Relaxed surfaces of NaRuO3 (Pn-3)

Miller indices refer to the conventional cell with roughly a = 9.3 Å. A slab's termination, or an adsorbate's site, needn't be the most stable one. Unless it was free, the lattice is the bulk crystal's, which may come from another functional.

A (211) slab (36 Na, 108 O and 36 Ru atoms, net moment 2 μB), relaxed in r2SCAN with the first 60 atoms held:
180
Lattice="12.9907 0 0 0.0537 15.8553 0 0 0 25.6194" pbc="T T F"
O 6.891 13.935 11.15
O 1.907 0.739 11.183
O 2.438 5.913 11.242
O 10.677 5.909 11.231
O 6.86 6.029 11.177
O 1.911 8.649 11.201
O 2.473 13.845 11.24
O 10.711 13.833 11.236
Na 6.598 8.449 11.277
Na 2.171 3.139 11.432
Na 10.946 3.128 11.389
Ru 8.749 5.774 11.351
Ru 8.777 13.702 11.354
O 6.564 3.273 11.597
O 6.588 11.194 11.59
O 10.883 0.732 11.693
O 10.92 8.649 11.7
Ru 3.312 7.499 11.942
Ru 3.341 15.426 11.942
Ru 5.515 4.856 11.983
Ru 5.541 12.781 11.982
O 4.39 1.112 12.216
O 4.439 9.017 12.231
O 8.42 1.588 12.399
O 9.051 4.215 12.421
O 8.436 9.507 12.407
O 9.076 12.153 12.433
Na 0.054 0.022 12.6
Na 6.549 0.022 12.6
Na 0.117 6.536 12.606
Na 0.044 9.363 12.593
O 4.075 3.746 12.767
O 4.716 6.392 12.793
O 4.101 11.684 12.779
O 4.731 14.311 12.801
O 8.713 6.882 12.969
O 8.761 14.787 12.983
Ru 7.611 3.118 13.218
Ru 7.636 11.043 13.217
Ru 9.81 0.472 13.257
Ru 9.84 8.4 13.257
O 2.231 7.25 13.5
O 2.268 15.167 13.507
O 6.563 4.705 13.61
O 6.588 12.626 13.603
Ru 4.374 2.197 13.846
Ru 4.402 10.125 13.849
Na 2.206 12.771 13.811
Na 10.981 12.76 13.768
Na 6.554 7.45 13.923
O 2.441 2.066 13.963
O 10.679 2.054 13.959
O 11.241 7.25 13.999
O 6.291 9.87 14.023
O 2.475 9.99 13.969
O 10.714 9.986 13.958
O 11.244 15.16 14.017
O 6.261 1.964 14.05
Na 3.328 5.311 14.47
Na 9.824 5.311 14.47
O 2.31 10.616 6.121
O 2.942 3.042 6.159
Na 3.395 8.054 7.226
O 10.406 3.418 7.286
O 8.587 5.664 7.375
O 10.545 11.35 7.384
O 8.449 13.272 7.361
O 0.29 3.513 7.456
Na 9.452 7.842 7.529
Na 13.026 14.413 7.498
Ru 2.093 3.184 7.592
Ru 1.853 10.975 7.728
O 0.402 9.386 7.778
O 0.015 0.896 7.91
O 4.414 6.088 7.941
O 0.312 11.962 8
O 4.967 14.079 8.143
Ru 9.889 4.807 8.277
O 2.897 12.356 8.292
Ru 9.844 12.742 8.325
O 10.907 6.355 8.437
O 10.813 14.28 8.414
Ru 11.958 2.464 8.494
O 2.555 1.788 8.746
O 1.987 7.102 8.673
Ru 11.967 10.553 8.672
Na 7.126 14.833 8.706
O 2.063 14.912 8.655
Na 0.17 5.5 8.848
Na 6.575 5.463 8.825
O 2.672 9.786 8.873
O 2.327 4.365 9.01
O 10.746 9.133 8.982
Na 6.498 12.185 9.041
O 10.574 1.315 9.141
Ru 3.631 13.876 9.324
Ru 1.153 0.568 9.438
O 11.413 4.01 9.436
Ru 3.436 5.886 9.458
Ru 1.137 8.56 9.515
O 8.756 4.447 9.698
O 11.24 11.907 9.701
O 8.69 12.415 9.747
O 0.13 2.166 9.967
Na 4.525 2.089 10.15
Ru 10.879 7.497 10.149
O 0.137 10.163 10.125
O 12.773 15.256 10.141
Ru 10.886 15.458 10.093
Na 8.604 2.054 10.204
O 8.953 7.303 10.157
O 12.794 7.386 10.18
O 8.946 15.273 10.179
O 4.719 4.622 10.256
O 4.253 7.419 10.252
O 4.677 12.536 10.303
Na 0.309 13.044 10.27
O 4.293 15.368 10.255
Na 3.439 10.617 10.856
Na 9.807 10.569 10.897
Na 12.775 3.042 14.947
O 0.389 8.567 14.934
Na 8.575 13.692 14.938
O 8.881 0.516 14.986
O 4.207 0.644 15.04
O 0.363 0.741 14.998
O 8.367 3.317 14.963
O 8.919 8.497 14.952
O 4.208 8.601 15.044
O 8.423 11.288 14.953
Na 4.549 13.813 14.953
Ru 2.256 0.486 15.083
Ru 2.274 8.404 15.076
O 0.036 5.774 15.189
O 0.067 13.771 15.219
O 4.454 3.433 15.483
O 4.411 11.456 15.506
O 1.854 3.997 15.685
Ru 12.062 7.397 15.736
Ru 9.723 10.037 15.749
Ru 12.084 15.351 15.71
Ru 9.677 2.074 15.772
Na 6.508 4.254 15.821
O 1.76 11.943 15.794
O 2.663 14.687 16.109
Na 6.515 1.428 16.248
O 10.684 3.69 16.152
O 2.575 6.734 16.153
O 10.786 11.59 16.222
Na 6.571 10.431 16.355
Na 13.009 10.427 16.356
O 10.583 14.192 16.415
O 11.204 8.906 16.529
O 11.169 1.024 16.576
O 10.627 6.241 16.554
Ru 1.229 5.45 16.666
O 2.269 1.599 16.778
O 2.262 9.57 16.761
Ru 1.227 13.462 16.762
Ru 3.283 11.13 16.939
Ru 3.329 3.167 17.003
O 8.645 1.829 17.257
O 0.15 6.98 17.258
O 8.729 9.827 17.258
O 0.194 15.082 17.3
Na 0.151 1.678 17.561
O 12.887 4.249 17.625
Ru 11.121 4.758 17.606
Ru 11.073 12.805 17.585
Na 3.694 8.098 17.679
Na 3.568 0.095 17.788
O 4.622 2.227 17.822
O 12.86 12.455 17.779
O 2.686 4.599 17.922
O 4.572 10.287 17.877
O 2.808 12.588 17.914
Na 9.814 7.909 17.971
Na 9.835 15.762 17.994
O 10.238 13.258 19.003
O 10.354 5.007 19.096

A (111) slab (24 Na, 72 O and 24 Ru atoms, net moment 4 μB), relaxed in r2SCAN with the first 56 atoms held:
120
Lattice="12.9369 0 0 -6.4685 11.2657 0 0 0 27.5529" pbc="T T F"
Ru 2.181 5.075 11.583
Ru -3.222 6.894 11.584
Ru 1.065 10.701 11.604
O 6.47 1.047 11.738
O 4.114 5.173 11.742
O 8.826 5.175 11.738
O 0.291 5.227 11.845
O -2.15 8.455 11.854
O 1.855 8.976 11.859
O -1.84 3.61 12.225
O 4.325 7.921 12.218
O -2.49 11.123 12.224
Na 6.453 3.841 12.363
O 8.956 0.21 12.709
O 2.131 3.443 12.701
O 8.32 7.753 12.695
O 4.638 2.393 13.073
O 8.592 2.916 13.075
O 6.177 6.119 13.075
O -2.362 6.178 13.166
O 2.36 6.179 13.163
O -0.003 10.303 13.175
Ru 5.401 0.655 13.307
Na 0 2.482 13.311
Ru 9.69 4.463 13.324
Ru 4.289 6.281 13.327
Na -4.407 10.07 13.299
Na 4.391 10.079 13.274
Ru 8.648 1.333 14.226
Ru 3.247 3.15 14.229
Na 0 5.132 14.242
Ru 7.535 6.958 14.246
Na -2.062 8.809 14.254
Na 2.077 8.8 14.278
O 2.362 1.436 14.387
O 10.577 1.435 14.389
O 6.471 8.577 14.378
O 6.76 1.494 14.477
O 4.345 4.698 14.478
O 8.298 5.22 14.48
O 3.98 7.404 14.844
O -2.131 4.171 14.852
O -1.852 11.126 14.858
Na 6.484 3.773 15.19
O 1.84 4.004 15.328
O -3.978 7.757 15.328
O 2.144 10.958 15.335
O -0.291 2.387 15.707
O 4.613 9.904 15.694
O -4.318 10.425 15.699
O 4.111 2.439 15.815
O 8.823 2.44 15.81
O 6.467 6.567 15.815
Ru 5.403 8.179 15.949
Ru 3.222 0.72 15.969
Ru 10.756 2.539 15.97
O -3.601 7.242 7.296
O 1.498 10.918 7.304
O 2.382 4.947 7.395
O 0.935 2.449 7.729
O -5.028 9.682 7.91
Na 0.089 0.289 7.986
O 4.35 10.846 7.98
Na -1.752 6.286 8.094
Na 3.234 6.899 8.128
Na -0.207 9.687 8.098
Ru 1.346 3.983 8.411
Ru -3.909 8.5 8.465
Ru 2.729 10.525 8.476
O -0.001 5.106 8.926
O 2.128 8.812 8.932
O -2.091 8.74 8.951
O 4.604 8.348 9.713
O -1.223 2.953 9.89
O -3.345 10.82 9.856
O 2.126 3.768 10.05
O -4.306 7.715 10.079
O 2.322 11.248 10.11
O -1.955 6.055 10.317
O 2.221 6.583 10.318
O -0.273 9.999 10.326
Ru -1.009 4.486 10.673
Ru 3.15 8.158 10.68
Ru -2.108 9.925 10.681
Na 0.044 7.538 10.945
Na 3.297 1.896 11.206
Na 9.697 2.003 11.203
Na 6.412 7.458 11.163
Na 3.24 5.61 16.349
Na 9.64 5.718 16.347
Na 6.525 0.155 16.39
Na -0.044 0.076 16.607
Ru 1.009 3.128 16.88
Ru -4.36 8.954 16.872
Ru 3.318 10.721 16.873
O 10.716 1.03 17.235
O 1.955 1.559 17.236
O 6.741 8.881 17.226
O 4.146 7.631 17.443
O -2.126 3.846 17.503
O -2.163 11.165 17.474
O 1.223 4.661 17.663
O -3.123 8.059 17.696
O 1.865 10.531 17.84
O 0.001 2.508 18.627
O -4.377 10.14 18.601
O 4.341 10.067 18.621
Ru -1.346 3.631 19.142
Ru 3.739 8.355 19.077
Ru -2.559 10.379 19.088
Na 9.703 0.715 19.425
Na 1.752 1.328 19.459
Na 6.675 9.192 19.455
Na -0.089 7.325 19.566
O 2.119 8.034 19.573
O -1.44 9.198 19.643
O -0.935 5.165 19.824
O 10.555 2.667 20.157
O 4.97 7.962 20.248
O 3.601 0.372 20.257

A (201) slab (36 Na, 108 O and 36 Ru atoms, net moment 0.1 μB), relaxed in r2SCAN with the first 76 atoms held:
180
Lattice="9.1668 0 0 -0.038 20.4635 0 0 0 28.5325" pbc="T T F"
Na 8.319 5.039 11.936
Ru 6.811 8.547 11.894
O 4.831 11.926 11.937
O 8.767 11.941 11.92
Ru 6.788 11.988 11.946
O 2.213 5.548 12.108
O 2.214 12.214 12.063
O 5.241 18.574 12.314
O 8.345 18.599 12.34
O 6.781 16.356 12.401
O 0.995 3.093 12.609
O 3.466 3.094 12.625
Na 3.665 9.882 12.57
Ru 0.721 13.332 12.6
Ru 3.71 13.315 12.628
Na 3.693 16.754 12.674
O 6.801 10.293 12.828
O 5.257 8.081 12.905
O 8.355 8.06 12.91
O 2.222 0.637 13.12
Na 8.298 1.11 13.236
O 2.218 14.427 13.163
O 4.83 14.716 13.298
Ru 6.808 14.659 13.287
O 8.768 14.704 13.323
Ru 6.789 18.1 13.337
Na 4.526 0.025 13.642
O 2.218 7.747 13.561
Na 9.091 10.257 13.642
O 6.797 12.768 13.724
Ru 2.226 2.415 13.948
O 0.247 5.811 13.961
O 4.184 5.798 13.987
Ru 2.207 5.855 13.997
Na 0.717 19.405 14.049
O 6.797 6.087 14.122
O 6.793 19.877 14.165
O 3.758 12.434 14.379
O 0.659 12.455 14.374
O 2.214 10.222 14.456
Na 5.322 3.76 14.61
Ru 5.305 7.199 14.656
Ru 8.294 7.182 14.684
Na 5.35 10.632 14.714
O 5.549 17.421 14.66
O 8.02 17.422 14.676
O 0.67 1.916 14.944
O 2.234 4.158 14.883
O 3.774 1.94 14.97
O 6.8 8.3 15.222
O 6.802 14.966 15.177
Ru 2.227 8.527 15.339
O 4.184 8.589 15.347
Na 0.695 15.475 15.348
O 0.247 8.573 15.365
Ru 2.203 11.968 15.39
O 6.799 1.61 15.622
Na 9.091 4.123 15.695
Na 4.488 14.355 15.695
O 2.216 6.637 15.768
Na 8.281 13.235 16.042
Ru 6.773 16.742 16
O 4.793 20.121 16.043
O 8.729 20.137 16.026
Ru 6.75 20.183 16.052
O 2.175 13.744 16.214
O 2.176 20.41 16.169
O 5.241 6.306 16.421
O 8.345 6.331 16.447
O 6.781 4.088 16.507
Ru 3.71 1.047 16.734
Ru 0.721 1.064 16.707
O 0.957 11.288 16.715
O 3.427 11.289 16.731
Na 3.627 18.078 16.676
Na 3.693 4.487 16.781
O 6.813 5.616 7.311
Na 8.769 8.092 7.466
O 2.245 3.842 7.896
O 4.876 3.773 7.921
O 8.795 3.891 7.861
O 2.286 6.358 8.098
Na 4.481 8.227 8.058
Ru 6.832 3.905 8.191
O 8.306 10.242 8.24
Na 3.209 1.84 8.257
O 6.916 2.142 8.292
O 6.74 8.074 8.325
O 5.321 10.373 8.252
Ru 0.885 5.051 8.546
Ru 3.642 5.003 8.577
O 2.314 13.378 8.8
O 2.236 16.239 8.782
O 8.825 6.447 9.054
Ru 6.79 9.877 9.129
O 4.875 6.342 9.157
Ru 6.849 6.287 9.153
Na 9.087 2.126 9.514
O 2.25 19.825 9.502
Na 4.465 12.205 9.593
Na 8.068 13.514 9.62
Ru 2.244 14.803 9.865
O 0.273 18.041 9.895
O 6.853 4.453 10.001
O 6.844 11.674 10.04
O 4.121 17.913 9.98
O 6.754 18.294 10.001
Na 0.357 10.944 10.091
Ru 2.178 17.928 10.123
O 0.672 4.285 10.243
O 2.221 2.02 10.341
O 3.786 4.219 10.269
Na 5.556 16.097 10.497
Na 5.268 2.409 10.6
O 5.616 9.229 10.563
O 8.068 9.212 10.574
Ru 5.262 19.332 10.595
Ru 8.27 19.343 10.598
O 0.69 14.245 10.74
O 3.797 14.322 10.759
O 6.801 0.08 10.913
O 6.875 6.81 11.042
O 0.247 0.359 11.085
O 4.207 0.363 11.085
Ru 2.246 0.305 11.176
Na 0.548 7.355 11.225
O 2.113 16.392 11.217
Ru 2.237 3.775 11.333
O 6.801 13.9 11.486
Na 4.609 6.138 11.619
Na 9.057 16.398 11.745
O 2.189 18.901 11.75
O 6.778 18.476 16.913
O 5.218 16.269 16.996
O 8.267 16.171 17.071
O 2.181 8.791 17.225
Na 8.398 9.395 17.244
O 2.23 2.147 17.335
Ru 6.775 2.436 17.332
O 4.809 2.456 17.418
O 8.74 2.382 17.501
Ru 6.776 6.083 17.545
O 2.119 15.979 17.541
Na 4.52 8.38 17.674
Na 8.971 18.456 17.667
O 6.776 0.491 17.846
Na 0.857 6.945 17.808
O 6.789 7.772 18.104
Ru 2.143 10.562 18.147
O 2.014 18.48 18.107
Ru 2.112 14.066 18.151
O 4.116 14.133 18.178
O 0.186 14.089 18.25
O 6.698 14.335 18.549
O 3.798 20.442 18.518
O 0.718 0.191 18.632
Ru 5.217 15.568 18.735
O 5.81 5.208 18.809
O 8.276 5.384 18.825
Ru 8.233 15.492 18.816
Na 5.629 18.758 18.871
O 0.689 10.069 18.977
O 3.614 10.107 19.028
Na 4.579 12.14 19.006
O 2.232 12.403 18.966
Ru 2.153 16.907 19.18
Na 1.277 2.743 19.313
O 6.618 2.741 19.328
O 6.727 16.603 19.349
O 4.089 16.986 19.33
O 0.222 16.857 19.449
Ru 2.231 20.023 19.44
Na 8.161 1.152 19.723
Na 4.518 1.91 19.673
O 2.201 15.088 19.767
Ru 7.367 4.317 20.034
O 2.457 1.052 20.442
O 2.212 18.634 20.546
O 8.791 3.411 20.609
O 6.581 4.988 21.37

A (100) slab (24 Na, 72 O and 24 Ru atoms, net moment 2.7 μB), relaxed in r2SCAN with the first 60 atoms held:
120
Lattice="9.1668 0 0 -0.038 9.1667 0 0 0 32.7458" pbc="T T F"
O 5.279 2.315 11.994
O 8.383 2.348 12.006
Na 9.129 0.038 12.323
Na 4.526 4.621 12.323
O 0.67 6.894 12.64
O 3.774 6.928 12.653
O 6.819 0.37 13.065
Na 3.731 0.849 13.131
Ru 6.827 2.348 13.12
O 6.831 4.308 13.065
Na 0.755 3.834 13.172
O 6.799 6.925 13.384
O 5.587 2.334 14.607
O 8.058 2.342 14.621
O 4.831 5.368 14.635
Ru 6.788 5.428 14.614
O 8.767 5.374 14.612
O 2.214 5.683 14.617
Ru 0.721 6.923 14.598
Ru 3.71 6.92 14.63
O 2.218 8.153 14.61
Ru 6.808 8.417 14.617
O 4.83 8.472 14.601
O 8.768 8.473 14.629
O 6.797 6.921 15.855
Na 0.733 0.903 16.094
Ru 6.811 2.328 16.11
Na 3.665 3.825 16.116
O 6.84 0.371 16.169
O 6.801 4.307 16.163
O 0.659 6.933 16.577
O 3.758 6.916 16.59
Na 4.526 0.057 16.906
Na 9.091 4.64 16.906
O 8.355 2.347 17.236
O 5.257 2.364 17.223
O 2.214 4.973 17.65
O 2.175 8.909 17.644
Na 5.35 5.456 17.697
Ru 2.203 6.952 17.703
Na 8.281 8.378 17.719
O 2.218 2.359 17.958
O 0.247 0.808 19.184
O 4.184 0.808 19.212
Ru 2.207 0.863 19.196
O 6.797 1.127 19.203
Ru 5.305 2.36 19.183
Ru 8.294 2.358 19.215
O 6.8 3.598 19.196
O 0.247 3.906 19.201
Ru 2.227 3.853 19.199
O 4.184 3.912 19.178
O 0.957 6.939 19.192
O 3.427 6.946 19.206
O 2.216 2.356 20.429
Na 8.26 5.446 20.641
O 2.184 4.972 20.748
Ru 2.188 6.932 20.693
Na 5.284 8.431 20.682
O 2.196 8.91 20.748
O 0.723 6.878 7.493
O 3.684 6.936 7.475
Na 4.294 0.168 7.866
Na 0.116 4.563 7.937
Na 4.396 4.61 7.965
O 5.133 2.344 8.13
Na -0.025 9.131 8.067
O 8.629 2.321 8.211
Ru 2.212 6.912 8.467
O 2.24 4.927 8.557
O 2.165 8.881 8.586
O 2.22 2.33 8.97
Ru 5.274 2.335 9.944
O 6.823 1.123 9.991
Ru 8.284 2.33 9.964
O 6.836 3.543 9.991
O 3.421 6.93 10.046
Ru 2.22 0.835 10.142
O 4.2 0.768 10.115
Ru 2.221 3.823 10.14
O 4.189 3.877 10.132
O 1.012 6.876 10.056
O 0.282 0.802 10.179
O 0.267 3.906 10.17
O 2.246 2.323 11.394
Na 8.239 5.498 11.481
Ru 2.226 6.893 11.513
Na 5.358 8.345 11.486
O 2.244 4.942 11.683
O 2.224 8.859 11.664
O 5.276 2.376 21.148
O 8.301 2.354 21.154
Na 4.587 4.691 21.417
Na 9.055 0.092 21.524
O 0.652 6.896 21.883
O 3.738 6.963 21.925
Ru 6.791 2.445 22.326
Na 0.65 3.784 22.311
O 6.836 4.409 22.324
O 6.725 0.444 22.389
Na 3.805 0.945 22.355
O 6.769 6.97 22.738
O 8.392 2.422 23.742
O 5.221 2.445 23.753
Ru 0.698 6.877 23.759
Ru 3.685 7.034 23.789
O 8.724 8.372 23.921
O 4.853 5.547 24.012
Ru 6.782 5.519 23.974
O 2.231 5.684 23.999
O 2.153 8.174 23.973
O 4.774 8.518 24.001
Ru 6.757 8.502 23.977
O 8.743 5.409 24.052
Ru 6.82 2.761 24.699
Na 3.65 3.918 24.709
Na 0.082 0.867 25.175
O 6.907 0.879 25.187
O 6.777 7.055 25.19
O 6.687 4.245 25.645

A (211) slab (36 Na, 108 O and 36 Ru atoms, net moment 2 μB), relaxed in r2SCAN with the first 83 atoms held:
180
Lattice="12.9907 0 0 0.0537 15.8553 0 0 0 28.2131" pbc="T T F"
Na 3.328 5.311 11.621
Na 9.824 5.311 11.621
O 0.395 8.657 12.04
O 4.182 0.631 12.122
O 8.933 0.635 12.133
O 0.365 0.751 12.067
O 8.406 3.371 12.091
O 4.216 8.555 12.127
O 8.968 8.567 12.131
O 8.456 11.316 12.074
Ru 2.254 0.496 12.242
Na 0.102 3.171 12.167
Ru 2.282 8.424 12.244
Na 4.504 13.705 12.28
Na 8.72 13.717 12.322
O 0.093 5.917 12.48
O 0.122 13.85 12.487
O 4.425 3.371 12.591
O 4.442 11.309 12.584
Ru 9.807 2.221 12.833
Ru 9.837 10.149 12.833
Ru 12.036 7.503 12.872
Ru 12.064 15.433 12.873
O 10.934 3.739 13.122
O 10.939 11.689 13.107
O 1.941 4.23 13.298
O 2.581 6.875 13.324
O 1.979 12.166 13.289
O 2.609 14.793 13.311
Na 6.613 1.258 13.497
Na 6.539 4.085 13.484
Na 0.107 10.599 13.49
Na 6.603 10.599 13.49
O 11.211 1.114 13.683
O 10.596 6.406 13.67
O 11.227 9.033 13.691
O 10.624 14.323 13.657
O 2.218 1.605 13.859
O 2.266 9.509 13.874
Ru 3.345 3.122 14.148
Ru 1.141 5.765 14.108
Ru 3.369 11.05 14.148
Ru 1.169 13.695 14.108
O 8.727 1.972 14.39
O 8.764 9.889 14.397
O 0.092 7.349 14.494
O 0.122 15.282 14.501
Ru 10.898 4.847 14.739
Na 4.486 7.482 14.659
Na 8.701 7.493 14.701
Ru 10.923 12.775 14.736
Na 0.059 2.172 14.813
O 4.218 4.708 14.848
O 4.237 12.631 14.85
O 4.746 1.973 14.889
O 12.787 4.592 14.914
O 8.97 4.712 14.859
O 4.749 9.882 14.907
O 12.81 12.541 14.941
O 8.99 12.643 14.854
Na 3.328 0.033 15.36
Na 9.824 0.033 15.36
O 6.891 3.379 15.78
O 1.961 6.039 15.813
O 6.914 11.329 15.807
O 1.964 13.948 15.831
O 2.473 3.289 15.871
O 10.711 3.277 15.866
O 2.492 11.212 15.872
O 10.731 11.208 15.861
Na 6.651 13.749 15.907
Ru 8.777 3.146 15.984
Na 11 8.427 16.019
Ru 8.803 11.074 15.981
Na 2.224 8.439 16.062
O 6.588 0.639 16.22
O 6.618 8.572 16.227
O 10.937 6.031 16.323
O 10.974 13.948 16.33
Ru 5.541 2.225 16.612
Ru 3.341 4.871 16.572
Ru 5.569 10.156 16.613
Ru 3.365 12.799 16.573
O 8.889 5.565 6.975
O 4.777 12.577 7.486
O 3.167 14.663 7.684
Na 3.538 10.568 7.929
O 3.979 6.047 8.212
O 2.236 8.537 8.169
Na 9.89 2.776 8.253
Na 3.081 2.885 8.3
Na 6.979 8.939 8.343
O 1.753 1.022 8.547
Ru 8.233 5.663 8.531
O 6.91 4.059 8.6
O 6.65 6.667 8.671
O 6.613 11.273 8.768
O 10.792 0.749 8.897
O 11.364 8.621 9.007
Ru 3.092 15.714 9.013
Ru 3.393 7.533 9.096
Ru 5.412 12.789 9.088
O 4.332 1.156 9.276
O 4.523 9.038 9.345
O 8.395 1.742 9.545
Ru 5.453 5.32 9.484
O 8.91 7.207 9.53
O 8.746 9.889 9.544
Na 6.579 0.208 9.743
O 9.143 4.474 9.677
O 4.922 14.408 9.719
Na 12.906 0.372 9.824
Na 0.488 9.344 9.76
O 4.25 3.891 9.906
O 4.064 11.759 9.927
O 8.742 14.927 10.128
Na 0.021 6.608 10.177
Ru 9.781 0.445 10.329
Ru 10.091 8.543 10.266
Ru 7.641 3.281 10.373
Ru 7.586 11.07 10.414
O 4.724 6.658 10.524
O 2.168 7.278 10.524
O 2.274 15.067 10.538
O 6.619 12.699 10.716
O 6.675 4.918 10.917
O 6.263 2.138 11.035
Ru 4.355 2.255 11.033
Na 6.917 7.63 11.046
Ru 4.387 10.105 11.012
O 10.657 2.034 11.135
O 2.441 2.057 11.124
O 2.439 9.992 11.075
Na 2.182 12.631 11.097
O 11.246 15.144 11.141
O 11.161 7.205 11.209
O 6.318 9.922 11.165
O 10.838 10.074 11.178
Na 11.379 12.794 11.244
O 8.304 6.733 16.714
O 4.407 6.454 16.933
Na 0.47 11.824 16.914
O 4.55 14.295 16.913
O 8.583 14.781 16.94
O 9.104 9.42 16.979
O 9.055 1.574 17.174
Na 0.16 5.217 17.211
O 4.742 3.748 17.405
Na 6.642 5.135 17.351
O 4.135 8.967 17.395
O 4.177 1.065 17.511
O 4.698 11.643 17.466
O 8.842 4.307 17.63
Ru 7.76 8.245 17.678
O 8.786 12.147 17.683
Na 0.95 14.778 17.716
Ru 7.567 0.451 17.775
Ru 9.817 13.659 17.784
Ru 9.86 5.894 17.911
O 2.347 4.76 18.106
O 6.597 2.034 18.198
O 6.648 9.872 18.206
O 2.169 12.777 18.257
Na 10.396 2.901 18.468
Ru 4.65 7.488 18.461
Ru 4.552 15.317 18.485
Na 3.131 2.713 18.672
O 11.188 5.036 18.725
O 6.428 7.167 18.693
O 6.501 15.142 18.748
O 9.279 7.363 18.808
Na 6.472 12.472 18.815
O 2.765 15.326 19.005
O 10.752 13.968 19.164
Na 3.851 10.298 19.282
O 4.51 13.729 19.671
O 3.741 7.748 19.867
Ru 2.683 13.36 19.987
O 2.989 11.772 20.662
O 1.544 14.149 20.961

A (100) slab (24 Na, 72 O and 24 Ru atoms), relaxed in r2SCAN with the first 66 atoms held:
120
Lattice="9.1668 0 0 -0.038 9.1667 0 0 0 33.8121" pbc="T T F"
O 0.659 6.933 11.993
O 3.758 6.916 12.007
Na 4.526 0.057 12.323
Na 9.091 4.64 12.323
O 5.257 2.364 12.639
O 8.355 2.347 12.653
O 2.214 4.973 13.066
Na 5.35 5.456 13.113
Ru 2.203 6.952 13.12
Na 8.281 8.378 13.135
O 2.175 8.909 13.06
O 2.218 2.359 13.375
O 0.247 0.808 14.6
O 4.184 0.808 14.628
Ru 2.207 0.863 14.612
O 6.797 1.127 14.619
Ru 5.305 2.36 14.599
Ru 8.294 2.358 14.632
O 6.8 3.598 14.612
O 0.247 3.906 14.617
Ru 2.227 3.853 14.615
O 4.184 3.912 14.594
O 0.957 6.939 14.608
O 3.427 6.946 14.622
O 2.216 2.356 15.845
Na 8.26 5.446 16.057
Ru 2.188 6.932 16.109
Na 5.284 8.431 16.098
O 2.184 4.972 16.165
O 2.196 8.91 16.164
O 5.241 2.352 16.577
O 8.345 2.386 16.589
Na 9.091 0.076 16.906
Na 4.488 4.659 16.906
O 0.632 6.932 17.223
O 3.736 6.966 17.235
O 6.781 0.408 17.648
O 6.793 4.346 17.647
Na 3.693 0.887 17.714
Ru 6.789 2.386 17.703
Na 0.717 3.872 17.755
O 6.761 6.963 17.967
O 5.549 2.372 19.19
O 8.02 2.38 19.204
O 4.793 5.406 19.218
O 8.729 5.412 19.195
Ru 6.75 5.465 19.197
O 2.176 5.72 19.2
Ru 0.683 6.961 19.18
Ru 3.672 6.958 19.213
O 2.18 8.191 19.193
O 4.792 8.51 19.184
Ru 6.77 8.455 19.2
O 8.73 8.511 19.212
O 6.759 6.959 20.438
Na 0.695 0.941 20.677
Ru 6.773 2.366 20.693
Na 3.627 3.863 20.699
O 6.763 4.345 20.746
O 6.802 0.409 20.752
O 0.621 6.971 21.16
O 3.72 6.954 21.173
Na 4.488 0.095 21.489
Na 9.053 4.678 21.489
O 5.219 2.402 21.805
O 8.317 2.385 21.819
O 5.44 2.322 7.332
O 8.349 2.228 7.484
Na 8.861 0.042 7.828
Na 4.441 0.559 8.375
Ru 6.82 2.356 8.397
O 6.766 0.359 8.517
O 6.925 4.263 8.577
Na 0.203 3.851 8.703
O 6.846 6.945 8.84
O 2.25 7.939 9.241
O 5.633 2.322 9.976
O 8.103 2.319 10.048
O 4.854 5.412 10.014
O 2.217 5.53 10.015
Ru 6.799 5.451 10.005
O 8.806 5.514 10.008
O 4.824 8.342 10.024
O 8.842 8.442 9.97
Ru 3.665 6.83 10.125
Ru 0.853 6.929 10.137
Ru 6.832 8.402 10.062
O 6.824 6.922 11.31
Na 0.677 1.057 11.543
Ru 6.829 2.335 11.478
Na 3.651 3.733 11.495
O 6.85 0.362 11.603
O 6.833 4.31 11.564
O 2.198 4.991 22.241
O 2.164 8.941 22.248
Na 5.273 5.59 22.295
Ru 2.182 6.981 22.338
Na 8.257 8.315 22.326
O 2.208 2.374 22.538
Ru 8.266 2.315 23.698
Ru 5.288 2.414 23.697
O 0.226 0.835 23.812
Ru 2.162 0.875 23.826
O 4.16 0.918 23.818
O 0.217 3.83 23.782
Ru 2.189 3.854 23.79
O 0.937 6.979 23.809
O 3.4 6.962 23.81
O 6.751 1.139 23.872
O 6.804 3.607 23.973
O 4.171 3.93 23.951
O 2.186 2.377 24.991
Na 8.831 5.427 25.162
Na 4.63 8.504 25.234
O 2.018 5.01 25.292
O 2.276 8.934 25.33
Ru 2.118 6.978 25.424
Na 4.02 4.642 26.128
O 3.614 6.849 26.396
O 0.689 7.04 26.419
